Relaxed structures from a DFT study of the etch step *RhCl + *Cl → RhCl2(g) (the Rh is an adatom, and takes Cl from the terrace) on Rh(111) with 6.0 Cl per nm² on its terrace

They can include metastable forms and reference structures, such as a clean host or a free molecule. Learned potentials proposed many of the starting structures, and made any amorphous part.

A slab (Cl7Rh65), relaxed in r2SCAN+rVV10 with the first 32 atoms held:
72
Lattice="10.7142 0 0 -5.3571 9.2788 0 0 0 22.5" pbc="T T F"
Rh 0 1.546 6
Rh 2.679 1.546 6
Rh 5.357 1.546 6
Rh 8.036 1.546 6
Rh -1.339 3.866 6
Rh 1.339 3.866 6
Rh 4.018 3.866 6
Rh 6.696 3.866 6
Rh -2.679 6.186 6
Rh 0 6.186 6
Rh 2.679 6.186 6
Rh 5.357 6.186 6
Rh -4.018 8.506 6
Rh -1.339 8.506 6
Rh 1.339 8.506 6
Rh 4.018 8.506 6
Rh 1.339 0.773 8.187
Rh 4.018 0.773 8.187
Rh 6.696 0.773 8.187
Rh 9.375 0.773 8.187
Rh 0 3.093 8.187
Rh 2.679 3.093 8.187
Rh 5.357 3.093 8.187
Rh 8.036 3.093 8.187
Rh -1.339 5.413 8.187
Rh 1.339 5.413 8.187
Rh 4.018 5.413 8.187
Rh 6.696 5.413 8.187
Rh -2.679 7.732 8.187
Rh 0 7.732 8.187
Rh 2.679 7.732 8.187
Rh 5.357 7.732 8.187
Rh 6.691 2.338 10.343
Rh 9.374 2.314 10.344
Rh -2.669 4.638 10.34
Rh 5.349 4.642 10.319
Rh 2.673 4.652 10.333
Rh -4.018 6.972 10.347
Rh -1.347 6.951 10.342
Rh -0.006 9.276 10.33
Rh 2.674 9.275 10.318
Rh 0.004 0.017 10.358
Rh 2.691 0.007 10.353
Rh 1.348 2.329 10.352
Rh 4.012 2.31 10.391
Rh 0.013 4.653 10.358
Rh 1.347 6.974 10.375
Rh 4.03 6.954 10.362
Rh -0.045 1.556 12.527
Rh 5.345 1.567 12.521
Rh 8.041 1.552 12.486
Rh 4.049 3.837 12.473
Rh -1.339 3.857 12.507
Rh 1.338 3.879 12.483
Rh 6.687 3.867 12.492
Rh -2.669 6.178 12.488
Rh -0.007 6.179 12.526
Rh 5.347 6.211 12.496
Rh -4.023 8.524 12.509
Rh -1.338 8.478 12.515
Rh 1.365 8.507 12.488
Rh 4.029 8.5 12.477
Rh 2.702 1.548 12.593
Rh 2.69 6.208 12.621
Cl 6.692 0.834 14.371
Cl 6.643 5.378 14.373
Cl 1.868 0.336 14.5
Cl -0.725 2.815 14.517
Rh 2.766 4.242 14.502
Cl -0.732 7.236 14.502
Cl 2.861 6.475 14.942
Cl 3.129 2.896 16.216

A slab (Cl7Rh65), relaxed in r2SCAN+rVV10 with the first 32 atoms held:
72
Lattice="10.7142 0 0 -5.3571 9.2788 0 0 0 22.5" pbc="T T F"
Rh 0 1.546 6
Rh 2.679 1.546 6
Rh 5.357 1.546 6
Rh 8.036 1.546 6
Rh -1.339 3.866 6
Rh 1.339 3.866 6
Rh 4.018 3.866 6
Rh 6.696 3.866 6
Rh -2.679 6.186 6
Rh 0 6.186 6
Rh 2.679 6.186 6
Rh 5.357 6.186 6
Rh -4.018 8.506 6
Rh -1.339 8.506 6
Rh 1.339 8.506 6
Rh 4.018 8.506 6
Rh 1.339 0.773 8.187
Rh 4.018 0.773 8.187
Rh 6.696 0.773 8.187
Rh 9.375 0.773 8.187
Rh 0 3.093 8.187
Rh 2.679 3.093 8.187
Rh 5.357 3.093 8.187
Rh 8.036 3.093 8.187
Rh -1.339 5.413 8.187
Rh 1.339 5.413 8.187
Rh 4.018 5.413 8.187
Rh 6.696 5.413 8.187
Rh -2.679 7.732 8.187
Rh 0 7.732 8.187
Rh 2.679 7.732 8.187
Rh 5.357 7.732 8.187
Rh -1.342 2.336 10.344
Rh 4.018 2.33 10.339
Rh 0.005 4.638 10.324
Rh 8.019 4.628 10.34
Rh 2.684 4.658 10.346
Rh -4.007 6.944 10.345
Rh 1.326 6.945 10.349
Rh -1.341 6.968 10.34
Rh 4.016 6.963 10.35
Rh 2.684 9.274 10.343
Rh 5.354 9.276 10.336
Rh 2.667 0.005 10.354
Rh 1.347 2.309 10.384
Rh 6.689 2.307 10.382
Rh 5.348 4.651 10.365
Rh 0.012 9.277 10.354
Rh 5.389 1.532 12.523
Rh 0.002 1.564 12.531
Rh 2.643 1.556 12.544
Rh 8.033 1.56 12.522
Rh 1.293 3.83 12.48
Rh 6.669 3.849 12.533
Rh -1.34 3.863 12.491
Rh 4.052 3.864 12.496
Rh -2.681 6.185 12.491
Rh -0.004 6.182 12.485
Rh 5.376 6.17 12.525
Rh -4.01 8.491 12.511
Rh -1.342 8.495 12.491
Rh 1.335 8.487 12.518
Rh 4.021 8.505 12.473
Rh 2.665 6.178 12.587
Cl 4.014 0.656 14.372
Rh 2.652 4.26 14.418
Cl -1.322 5.434 14.369
Cl 9.384 1.295 14.464
Cl 2.117 7.431 14.517
Cl 5.83 7.474 14.466
Cl 6.352 3.611 14.777
Cl 2.195 3.169 16.276

A slab (Cl7Rh65), relaxed in r2SCAN+rVV10 with the first 32 atoms held:
72
Lattice="10.7142 0 0 -5.3571 9.2788 0 0 0 22.5" pbc="T T F"
Rh 0 1.546 6
Rh 2.679 1.546 6
Rh 5.357 1.546 6
Rh 8.036 1.546 6
Rh -1.339 3.866 6
Rh 1.339 3.866 6
Rh 4.018 3.866 6
Rh 6.696 3.866 6
Rh -2.679 6.186 6
Rh 0 6.186 6
Rh 2.679 6.186 6
Rh 5.357 6.186 6
Rh -4.018 8.506 6
Rh -1.339 8.506 6
Rh 1.339 8.506 6
Rh 4.018 8.506 6
Rh 1.339 0.773 8.187
Rh 4.018 0.773 8.187
Rh 6.696 0.773 8.187
Rh 9.375 0.773 8.187
Rh 0 3.093 8.187
Rh 2.679 3.093 8.187
Rh 5.357 3.093 8.187
Rh 8.036 3.093 8.187
Rh -1.339 5.413 8.187
Rh 1.339 5.413 8.187
Rh 4.018 5.413 8.187
Rh 6.696 5.413 8.187
Rh -2.679 7.732 8.187
Rh 0 7.732 8.187
Rh 2.679 7.732 8.187
Rh 5.357 7.732 8.187
Rh 2.677 0.005 10.334
Rh 8.034 0.016 10.343
Rh 4.014 2.321 10.333
Rh -2.674 4.636 10.332
Rh 0.004 4.638 10.333
Rh 5.356 4.643 10.332
Rh 2.679 4.665 10.341
Rh -4.014 6.968 10.35
Rh 0.016 9.269 10.347
Rh 5.339 9.276 10.345
Rh -1.335 2.332 10.385
Rh 1.352 2.313 10.357
Rh 6.691 2.334 10.378
Rh -1.353 6.962 10.377
Rh 1.329 6.951 10.351
Rh 4.02 6.956 10.353
Rh -0.006 1.53 12.537
Rh 5.381 1.545 12.511
Rh 2.684 1.577 12.513
Rh 8.027 1.578 12.527
Rh 1.299 3.824 12.475
Rh 4.067 3.839 12.482
Rh -1.298 3.858 12.539
Rh 6.681 3.852 12.52
Rh -2.688 6.229 12.506
Rh -0.011 6.176 12.514
Rh 5.342 6.189 12.49
Rh -4.04 8.513 12.52
Rh -1.333 8.487 12.511
Rh 1.329 8.501 12.491
Rh 4.017 8.513 12.491
Rh 2.678 6.158 12.568
Cl 4.16 0.657 14.383
Rh 2.673 4.248 14.391
Cl 6.566 5.484 14.383
Cl 2.6 7.71 14.389
Cl 0.6 0.331 14.498
Cl -0.71 5.167 14.519
Cl 7.853 1.977 14.756
Cl 2.693 3.346 16.392

A slab (Cl7Rh65, net moment 2.6 μB), relaxed in r2SCAN+rVV10 with the first 32 atoms held:
72
Lattice="10.7142 0 0 -5.3571 9.2788 0 0 0 22.5" pbc="T T F"
Rh 0 1.546 6
Rh 2.679 1.546 6
Rh 5.357 1.546 6
Rh 8.036 1.546 6
Rh -1.339 3.866 6
Rh 1.339 3.866 6
Rh 4.018 3.866 6
Rh 6.696 3.866 6
Rh -2.679 6.186 6
Rh 0 6.186 6
Rh 2.679 6.186 6
Rh 5.357 6.186 6
Rh -4.018 8.506 6
Rh -1.339 8.506 6
Rh 1.339 8.506 6
Rh 4.018 8.506 6
Rh 1.339 0.773 8.187
Rh 4.018 0.773 8.187
Rh 6.696 0.773 8.187
Rh 9.375 0.773 8.187
Rh 0 3.093 8.187
Rh 2.679 3.093 8.187
Rh 5.357 3.093 8.187
Rh 8.036 3.093 8.187
Rh -1.339 5.413 8.187
Rh 1.339 5.413 8.187
Rh 4.018 5.413 8.187
Rh 6.696 5.413 8.187
Rh -2.679 7.732 8.187
Rh 0 7.732 8.187
Rh 2.679 7.732 8.187
Rh 5.357 7.732 8.187
Rh 2.677 0.004 10.335
Rh 8.033 0.017 10.345
Rh 4.014 2.32 10.336
Rh -2.673 4.636 10.336
Rh 0.004 4.635 10.336
Rh 5.356 4.641 10.336
Rh 2.678 4.665 10.343
Rh 0.016 9.27 10.349
Rh 5.338 9.277 10.346
Rh -1.334 2.333 10.389
Rh 1.354 2.311 10.363
Rh 6.69 2.336 10.382
Rh -4.014 6.968 10.353
Rh -1.353 6.963 10.381
Rh 1.328 6.95 10.354
Rh 4.022 6.955 10.356
Rh -0.007 1.533 12.539
Rh 5.38 1.549 12.513
Rh 2.683 1.573 12.511
Rh 8.027 1.579 12.53
Rh 1.308 3.828 12.481
Rh 4.059 3.844 12.485
Rh -1.297 3.859 12.542
Rh 6.683 3.853 12.524
Rh -2.688 6.228 12.508
Rh -0.012 6.177 12.518
Rh 5.342 6.19 12.495
Rh -4.042 8.514 12.522
Rh -1.335 8.487 12.513
Rh 1.326 8.503 12.494
Rh 4.014 8.514 12.489
Rh 2.674 6.168 12.568
Cl 4.131 0.68 14.376
Rh 2.683 4.297 14.412
Cl 6.572 5.486 14.386
Cl 2.598 7.716 14.399
Cl 0.596 0.335 14.502
Cl -0.696 5.153 14.524
Cl 7.842 1.98 14.757
Cl 2.76 3.413 16.428

A slab (Cl7Rh65, net moment 2.6 μB), relaxed in r2SCAN+rVV10 with the first 32 atoms held:
72
Lattice="10.7142 0 0 -5.3571 9.2788 0 0 0 22.5" pbc="T T F"
Rh 0 1.546 6
Rh 2.679 1.546 6
Rh 5.357 1.546 6
Rh 8.036 1.546 6
Rh -1.339 3.866 6
Rh 1.339 3.866 6
Rh 4.018 3.866 6
Rh 6.696 3.866 6
Rh -2.679 6.186 6
Rh 0 6.186 6
Rh 2.679 6.186 6
Rh 5.357 6.186 6
Rh -4.018 8.506 6
Rh -1.339 8.506 6
Rh 1.339 8.506 6
Rh 4.018 8.506 6
Rh 1.339 0.773 8.187
Rh 4.018 0.773 8.187
Rh 6.696 0.773 8.187
Rh 9.375 0.773 8.187
Rh 0 3.093 8.187
Rh 2.679 3.093 8.187
Rh 5.357 3.093 8.187
Rh 8.036 3.093 8.187
Rh -1.339 5.413 8.187
Rh 1.339 5.413 8.187
Rh 4.018 5.413 8.187
Rh 6.696 5.413 8.187
Rh -2.679 7.732 8.187
Rh 0 7.732 8.187
Rh 2.679 7.732 8.187
Rh 5.357 7.732 8.187
Rh -1.342 2.338 10.347
Rh 4.017 2.328 10.338
Rh 0.006 4.636 10.329
Rh 8.019 4.628 10.343
Rh 2.684 4.656 10.35
Rh -4.007 6.944 10.347
Rh -1.34 6.969 10.344
Rh 2.684 9.275 10.344
Rh 5.353 9.276 10.339
Rh 2.665 0.003 10.355
Rh 5.369 0 10.357
Rh 1.347 2.306 10.387
Rh 6.689 2.307 10.386
Rh 5.348 4.65 10.371
Rh 1.324 6.944 10.352
Rh 4.016 6.964 10.353
Rh 5.387 1.535 12.524
Rh 0.004 1.566 12.531
Rh 2.644 1.552 12.54
Rh 8.032 1.562 12.522
Rh 1.298 3.83 12.488
Rh 6.672 3.85 12.537
Rh -1.341 3.864 12.494
Rh 4.049 3.868 12.501
Rh -2.681 6.185 12.492
Rh -0.005 6.184 12.489
Rh 5.376 6.173 12.527
Rh -4.01 8.491 12.514
Rh -1.343 8.496 12.494
Rh 1.331 8.489 12.52
Rh 4.019 8.508 12.473
Rh 2.664 6.187 12.587
Cl 3.998 0.666 14.375
Rh 2.651 4.314 14.436
Cl -1.323 5.426 14.375
Cl 9.385 1.266 14.461
Cl 2.115 7.438 14.527
Cl 5.85 7.464 14.473
Cl 6.33 3.611 14.777
Cl 2.23 3.243 16.319

A slab (Cl7Rh65, net moment 2.5 μB), relaxed in r2SCAN+rVV10 with the first 32 atoms held:
72
Lattice="10.7142 0 0 -5.3571 9.2788 0 0 0 22.5" pbc="T T F"
Rh 0 1.546 6
Rh 2.679 1.546 6
Rh 5.357 1.546 6
Rh 8.036 1.546 6
Rh -1.339 3.866 6
Rh 1.339 3.866 6
Rh 4.018 3.866 6
Rh 6.696 3.866 6
Rh -2.679 6.186 6
Rh 0 6.186 6
Rh 2.679 6.186 6
Rh 5.357 6.186 6
Rh -4.018 8.506 6
Rh -1.339 8.506 6
Rh 1.339 8.506 6
Rh 4.018 8.506 6
Rh 1.339 0.773 8.187
Rh 4.018 0.773 8.187
Rh 6.696 0.773 8.187
Rh 9.375 0.773 8.187
Rh 0 3.093 8.187
Rh 2.679 3.093 8.187
Rh 5.357 3.093 8.187
Rh 8.036 3.093 8.187
Rh -1.339 5.413 8.187
Rh 1.339 5.413 8.187
Rh 4.018 5.413 8.187
Rh 6.696 5.413 8.187
Rh -2.679 7.732 8.187
Rh 0 7.732 8.187
Rh 2.679 7.732 8.187
Rh 5.357 7.732 8.187
Rh -1.342 2.338 10.347
Rh 4.017 2.328 10.337
Rh 0.005 4.636 10.329
Rh 8.019 4.628 10.343
Rh -4.007 6.945 10.347
Rh -1.34 6.969 10.344
Rh 2.685 9.274 10.347
Rh 5.353 9.276 10.339
Rh 2.665 0.004 10.355
Rh 5.37 0 10.357
Rh 1.347 2.307 10.388
Rh 6.689 2.307 10.387
Rh 5.349 4.65 10.368
Rh 2.684 4.656 10.351
Rh 1.325 6.944 10.352
Rh 4.016 6.962 10.35
Rh 5.387 1.535 12.523
Rh 0.001 1.565 12.532
Rh 2.643 1.555 12.543
Rh 8.033 1.561 12.526
Rh 1.297 3.831 12.488
Rh -1.341 3.864 12.495
Rh 4.05 3.868 12.499
Rh 6.67 3.851 12.538
Rh -2.681 6.186 12.492
Rh -0.006 6.185 12.489
Rh 5.376 6.172 12.524
Rh -4.009 8.493 12.512
Rh -1.343 8.497 12.493
Rh 1.332 8.489 12.52
Rh 4.019 8.506 12.473
Rh 2.663 6.184 12.589
Cl 4.002 0.669 14.375
Rh 2.654 4.305 14.436
Cl -1.326 5.439 14.374
Cl 9.383 1.326 14.472
Cl 2.118 7.447 14.526
Cl 5.812 7.49 14.465
Cl 6.322 3.634 14.78
Cl 2.211 3.26 16.33

A slab (Cl5Rh64, net moment 3.2 μB), relaxed in r2SCAN+rVV10 with the first 32 atoms held:
69
Lattice="10.7142 0 0 -5.3571 9.2788 0 0 0 22.5" pbc="T T F"
Rh 0 1.546 6
Rh 2.679 1.546 6
Rh 5.357 1.546 6
Rh 8.036 1.546 6
Rh -1.339 3.866 6
Rh 1.339 3.866 6
Rh 4.018 3.866 6
Rh 6.696 3.866 6
Rh -2.679 6.186 6
Rh 0 6.186 6
Rh 2.679 6.186 6
Rh 5.357 6.186 6
Rh -4.018 8.506 6
Rh -1.339 8.506 6
Rh 1.339 8.506 6
Rh 4.018 8.506 6
Rh 1.339 0.773 8.187
Rh 4.018 0.773 8.187
Rh 6.696 0.773 8.187
Rh 9.375 0.773 8.187
Rh 0 3.093 8.187
Rh 2.679 3.093 8.187
Rh 5.357 3.093 8.187
Rh 8.036 3.093 8.187
Rh -1.339 5.413 8.187
Rh 1.339 5.413 8.187
Rh 4.018 5.413 8.187
Rh 6.696 5.413 8.187
Rh -2.679 7.732 8.187
Rh 0 7.732 8.187
Rh 2.679 7.732 8.187
Rh 5.357 7.732 8.187
Rh -1.34 2.336 10.349
Rh 4.019 2.32 10.328
Rh -2.678 4.638 10.321
Rh -0.002 4.639 10.323
Rh -4.003 6.95 10.348
Rh 4.015 6.965 10.337
Rh 5.352 9.276 10.336
Rh 1.343 2.302 10.384
Rh 6.692 2.301 10.382
Rh 2.679 4.653 10.355
Rh 5.357 4.653 10.353
Rh -1.339 6.977 10.35
Rh 1.326 6.951 10.35
Rh -2.691 9.273 10.353
Rh 0.014 9.273 10.353
Rh 2.691 9.271 10.359
Rh 0.002 1.585 12.54
Rh 2.651 1.569 12.523
Rh 5.386 1.566 12.522
Rh 8.028 1.577 12.537
Rh -1.343 3.863 12.492
Rh 1.367 3.854 12.478
Rh 4.015 3.89 12.485
Rh 6.665 3.857 12.48
Rh 5.369 6.139 12.518
Rh -2.69 6.179 12.498
Rh 0.005 6.178 12.496
Rh 2.653 6.154 12.543
Rh -4.003 8.502 12.504
Rh -1.342 8.503 12.5
Rh 1.336 8.491 12.522
Rh 4.022 8.501 12.478
Cl 4.015 0.784 14.372
Cl -1.382 5.419 14.386
Cl 5.602 7.584 14.407
Cl 9.352 1.478 14.504
Cl 2.026 7.383 14.503

A slab (Cl5Rh64, net moment 3.9 μB), relaxed in r2SCAN+rVV10 with the first 32 atoms held:
69
Lattice="10.7142 0 0 -5.3571 9.2788 0 0 0 22.5" pbc="T T F"
Rh 0 1.546 6
Rh 2.679 1.546 6
Rh 5.357 1.546 6
Rh 8.036 1.546 6
Rh -1.339 3.866 6
Rh 1.339 3.866 6
Rh 4.018 3.866 6
Rh 6.696 3.866 6
Rh -2.679 6.186 6
Rh 0 6.186 6
Rh 2.679 6.186 6
Rh 5.357 6.186 6
Rh -4.018 8.506 6
Rh -1.339 8.506 6
Rh 1.339 8.506 6
Rh 4.018 8.506 6
Rh 1.339 0.773 8.187
Rh 4.018 0.773 8.187
Rh 6.696 0.773 8.187
Rh 9.375 0.773 8.187
Rh 0 3.093 8.187
Rh 2.679 3.093 8.187
Rh 5.357 3.093 8.187
Rh 8.036 3.093 8.187
Rh -1.339 5.413 8.187
Rh 1.339 5.413 8.187
Rh 4.018 5.413 8.187
Rh 6.696 5.413 8.187
Rh -2.679 7.732 8.187
Rh 0 7.732 8.187
Rh 2.679 7.732 8.187
Rh 5.357 7.732 8.187
Rh 2.68 0.003 10.325
Rh 1.343 2.319 10.325
Rh 4.01 2.315 10.332
Rh 6.694 2.313 10.323
Rh 0.008 4.639 10.332
Rh 5.351 4.641 10.323
Rh -1.336 6.967 10.332
Rh 4.016 6.961 10.328
Rh 2.679 9.276 10.328
Rh 5.364 0 10.405
Rh -1.336 2.328 10.361
Rh 2.682 4.645 10.404
Rh 8.024 4.632 10.351
Rh 1.321 6.949 10.359
Rh -4.009 6.957 10.362
Rh 5.352 9.276 10.403
Rh -0.008 1.547 12.537
Rh 2.676 1.544 12.485
Rh 5.373 1.523 12.515
Rh 8.044 1.547 12.476
Rh -1.365 3.842 12.492
Rh 1.364 3.852 12.528
Rh 4.005 3.891 12.515
Rh 6.697 3.867 12.499
Rh -2.712 6.176 12.492
Rh 0.004 6.188 12.507
Rh 2.679 6.16 12.523
Rh 5.361 6.193 12.477
Rh -4.021 8.498 12.537
Rh -1.339 8.534 12.527
Rh 1.318 8.519 12.524
Rh 4.04 8.519 12.521
Cl 5.358 3.095 14.373
Cl -1.354 5.404 14.363
Cl 2.684 7.735 14.38
Cl 0.893 2.587 14.493
Cl -2.669 8.768 14.492

A slab (Cl5Rh64, net moment 3.9 μB), relaxed in r2SCAN+rVV10 with the first 32 atoms held:
69
Lattice="10.7142 0 0 -5.3571 9.2788 0 0 0 22.5" pbc="T T F"
Rh 0 1.546 6
Rh 2.679 1.546 6
Rh 5.357 1.546 6
Rh 8.036 1.546 6
Rh -1.339 3.866 6
Rh 1.339 3.866 6
Rh 4.018 3.866 6
Rh 6.696 3.866 6
Rh -2.679 6.186 6
Rh 0 6.186 6
Rh 2.679 6.186 6
Rh 5.357 6.186 6
Rh -4.018 8.506 6
Rh -1.339 8.506 6
Rh 1.339 8.506 6
Rh 4.018 8.506 6
Rh 1.339 0.773 8.187
Rh 4.018 0.773 8.187
Rh 6.696 0.773 8.187
Rh 9.375 0.773 8.187
Rh 0 3.093 8.187
Rh 2.679 3.093 8.187
Rh 5.357 3.093 8.187
Rh 8.036 3.093 8.187
Rh -1.339 5.413 8.187
Rh 1.339 5.413 8.187
Rh 4.018 5.413 8.187
Rh 6.696 5.413 8.187
Rh -2.679 7.732 8.187
Rh 0 7.732 8.187
Rh 2.679 7.732 8.187
Rh 5.357 7.732 8.187
Rh 2.678 0 10.312
Rh -2.677 4.645 10.322
Rh 0.003 4.639 10.326
Rh 2.677 4.643 10.328
Rh 5.351 4.646 10.325
Rh -4.022 6.97 10.336
Rh -5.351 9.273 10.336
Rh -0.005 9.273 10.332
Rh 2.681 9.273 10.333
Rh 1.335 2.328 10.399
Rh 4.02 2.315 10.365
Rh 6.699 2.333 10.357
Rh 9.365 2.31 10.355
Rh -1.335 6.949 10.396
Rh 1.341 6.98 10.359
Rh 4.016 6.961 10.414
Rh 0.001 1.559 12.528
Rh 2.683 1.558 12.528
Rh 5.336 1.577 12.495
Rh 8.036 1.582 12.495
Rh 1.339 3.843 12.519
Rh -1.337 3.861 12.475
Rh 4.013 3.857 12.478
Rh 6.694 3.861 12.5
Rh -2.649 6.177 12.509
Rh -0.018 6.191 12.521
Rh 2.704 6.203 12.528
Rh 5.331 6.188 12.522
Rh -3.994 8.509 12.498
Rh -1.35 8.49 12.514
Rh 1.329 8.503 12.51
Rh 4.049 8.495 12.54
Cl 2.781 0.033 14.418
Cl 6.527 0.745 14.387
Cl 1.34 5.408 14.381
Cl 6.697 5.404 14.374
Cl 9.95 0.475 14.504

A slab (Cl7Rh65, net moment 3.4 μB), relaxed in r2SCAN+rVV10 with the first 32 atoms held:
72
Lattice="10.7142 0 0 -5.3571 9.2788 0 0 0 22.5" pbc="T T F"
Rh 0 1.546 6
Rh 2.679 1.546 6
Rh 5.357 1.546 6
Rh 8.036 1.546 6
Rh -1.339 3.866 6
Rh 1.339 3.866 6
Rh 4.018 3.866 6
Rh 6.696 3.866 6
Rh -2.679 6.186 6
Rh 0 6.186 6
Rh 2.679 6.186 6
Rh 5.357 6.186 6
Rh -4.018 8.506 6
Rh -1.339 8.506 6
Rh 1.339 8.506 6
Rh 4.018 8.506 6
Rh 1.339 0.773 8.187
Rh 4.018 0.773 8.187
Rh 6.696 0.773 8.187
Rh 9.375 0.773 8.187
Rh 0 3.093 8.187
Rh 2.679 3.093 8.187
Rh 5.357 3.093 8.187
Rh 8.036 3.093 8.187
Rh -1.339 5.413 8.187
Rh 1.339 5.413 8.187
Rh 4.018 5.413 8.187
Rh 6.696 5.413 8.187
Rh -2.679 7.732 8.187
Rh 0 7.732 8.187
Rh 2.679 7.732 8.187
Rh 5.357 7.732 8.187
Rh 8.03 0.008 10.342
Rh -1.331 2.319 10.341
Rh 1.346 2.322 10.332
Rh 6.678 2.321 10.348
Rh 2.683 4.642 10.325
Rh -2.681 4.653 10.333
Rh -4.023 6.977 10.348
Rh -2.677 9.276 10.333
Rh 0.01 9.263 10.349
Rh 5.34 9.268 10.344
Rh 4.004 2.314 10.369
Rh -0.018 4.639 10.37
Rh 5.363 4.628 10.375
Rh 4.016 6.945 10.36
Rh -1.342 6.961 10.401
Rh 1.33 6.951 10.354
Rh 5.352 1.535 12.516
Rh 8.041 1.541 12.481
Rh -0.014 1.564 12.485
Rh 2.661 1.582 12.486
Rh -1.332 3.869 12.504
Rh 1.325 3.864 12.489
Rh 6.671 3.853 12.492
Rh -2.701 6.229 12.531
Rh 2.69 6.157 12.482
Rh 5.353 6.196 12.525
Rh -4.042 8.511 12.495
Rh -1.312 8.509 12.53
Rh 1.364 8.512 12.514
Rh 3.997 8.502 12.511
Rh 4.025 3.859 12.551
Rh -0.031 6.179 12.6
Cl 1.2 0.847 14.388
Cl 8.067 3.053 14.371
Cl 4.655 0.462 14.501
Cl 6.649 6.31 14.511
Cl 2.761 8.443 14.525
Rh 1.732 5.155 14.583
Cl 3.709 4.031 14.876
Cl -0.303 6.154 14.957

A slab (Cl7Rh65, net moment 2.9 μB), relaxed in r2SCAN+rVV10 with the first 32 atoms held:
72
Lattice="10.7142 0 0 -5.3571 9.2788 0 0 0 22.5" pbc="T T F"
Rh 0 1.546 6
Rh 2.679 1.546 6
Rh 5.357 1.546 6
Rh 8.036 1.546 6
Rh -1.339 3.866 6
Rh 1.339 3.866 6
Rh 4.018 3.866 6
Rh 6.696 3.866 6
Rh -2.679 6.186 6
Rh 0 6.186 6
Rh 2.679 6.186 6
Rh 5.357 6.186 6
Rh -4.018 8.506 6
Rh -1.339 8.506 6
Rh 1.339 8.506 6
Rh 4.018 8.506 6
Rh 1.339 0.773 8.187
Rh 4.018 0.773 8.187
Rh 6.696 0.773 8.187
Rh 9.375 0.773 8.187
Rh 0 3.093 8.187
Rh 2.679 3.093 8.187
Rh 5.357 3.093 8.187
Rh 8.036 3.093 8.187
Rh -1.339 5.413 8.187
Rh 1.339 5.413 8.187
Rh 4.018 5.413 8.187
Rh 6.696 5.413 8.187
Rh -2.679 7.732 8.187
Rh 0 7.732 8.187
Rh 2.679 7.732 8.187
Rh 5.357 7.732 8.187
Rh 2.677 0.003 10.312
Rh -1.338 2.319 10.332
Rh 6.694 2.322 10.327
Rh 2.692 4.632 10.338
Rh -2.674 4.65 10.327
Rh 6.69 6.963 10.323
Rh -5.354 9.273 10.326
Rh -0.004 9.266 10.333
Rh 8.035 0.004 10.351
Rh 1.343 2.319 10.376
Rh 4.029 2.319 10.387
Rh 0.003 4.636 10.373
Rh 5.36 4.628 10.382
Rh -1.334 6.952 10.387
Rh 1.345 6.958 10.376
Rh 4.021 6.954 10.381
Rh 0.011 1.536 12.523
Rh 5.36 1.531 12.51
Rh 8.044 1.547 12.465
Rh 2.67 1.552 12.513
Rh 1.305 3.832 12.499
Rh -1.317 3.886 12.506
Rh 6.692 3.864 12.489
Rh -2.698 6.21 12.518
Rh 2.69 6.231 12.506
Rh 5.351 6.197 12.523
Rh -4.01 8.515 12.472
Rh -1.365 8.503 12.506
Rh 1.329 8.486 12.52
Rh 4.028 8.497 12.524
Rh 4.02 3.861 12.599
Rh -0.021 6.191 12.56
Cl 2.882 0.186 14.439
Cl 8.106 3.296 14.387
Cl 10.021 0.365 14.496
Cl 6.284 0.452 14.472
Cl 6.645 6.362 14.492
Rh 2.158 4.927 14.555
Cl 0.189 6.049 14.921
Cl 4.096 3.758 14.969

A slab (Cl7Rh65, net moment 3.3 μB), relaxed in r2SCAN+rVV10 with the first 32 atoms held:
72
Lattice="10.7142 0 0 -5.3571 9.2788 0 0 0 22.5" pbc="T T F"
Rh 0 1.546 6
Rh 2.679 1.546 6
Rh 5.357 1.546 6
Rh 8.036 1.546 6
Rh -1.339 3.866 6
Rh 1.339 3.866 6
Rh 4.018 3.866 6
Rh 6.696 3.866 6
Rh -2.679 6.186 6
Rh 0 6.186 6
Rh 2.679 6.186 6
Rh 5.357 6.186 6
Rh -4.018 8.506 6
Rh -1.339 8.506 6
Rh 1.339 8.506 6
Rh 4.018 8.506 6
Rh 1.339 0.773 8.187
Rh 4.018 0.773 8.187
Rh 6.696 0.773 8.187
Rh 9.375 0.773 8.187
Rh 0 3.093 8.187
Rh 2.679 3.093 8.187
Rh 5.357 3.093 8.187
Rh 8.036 3.093 8.187
Rh -1.339 5.413 8.187
Rh 1.339 5.413 8.187
Rh 4.018 5.413 8.187
Rh 6.696 5.413 8.187
Rh -2.679 7.732 8.187
Rh 0 7.732 8.187
Rh 2.679 7.732 8.187
Rh 5.357 7.732 8.187
Rh 8.038 0.012 10.343
Rh -1.327 2.317 10.343
Rh 4.013 2.325 10.348
Rh 6.683 2.317 10.347
Rh -2.674 4.648 10.332
Rh 2.682 4.641 10.326
Rh 6.691 6.963 10.316
Rh -2.689 9.278 10.339
Rh 0.008 9.266 10.345
Rh 1.353 2.312 10.364
Rh -0.009 4.631 10.373
Rh 5.364 4.636 10.378
Rh -1.335 6.962 10.382
Rh 1.332 6.954 10.352
Rh 4.014 6.953 10.352
Rh 5.351 9.273 10.374
Rh 8.035 1.546 12.488
Rh 0.023 1.553 12.529
Rh 2.659 1.567 12.511
Rh 5.361 1.55 12.496
Rh -1.333 3.875 12.501
Rh 1.333 3.853 12.502
Rh 4.027 3.88 12.547
Rh 6.673 3.867 12.496
Rh -2.691 6.206 12.507
Rh 2.681 6.173 12.474
Rh 5.349 6.185 12.515
Rh -4.043 8.495 12.513
Rh -1.325 8.49 12.494
Rh 1.356 8.518 12.52
Rh 3.997 8.516 12.519
Rh -0.017 6.184 12.592
Cl 4.107 0.713 14.367
Cl 7.996 3.166 14.371
Cl 6.669 6.933 14.412
Cl 2.68 8.562 14.514
Rh 1.732 5.184 14.579
Cl 0.476 1.504 14.765
Cl 3.763 4.156 14.872
Cl -0.301 6.21 14.946
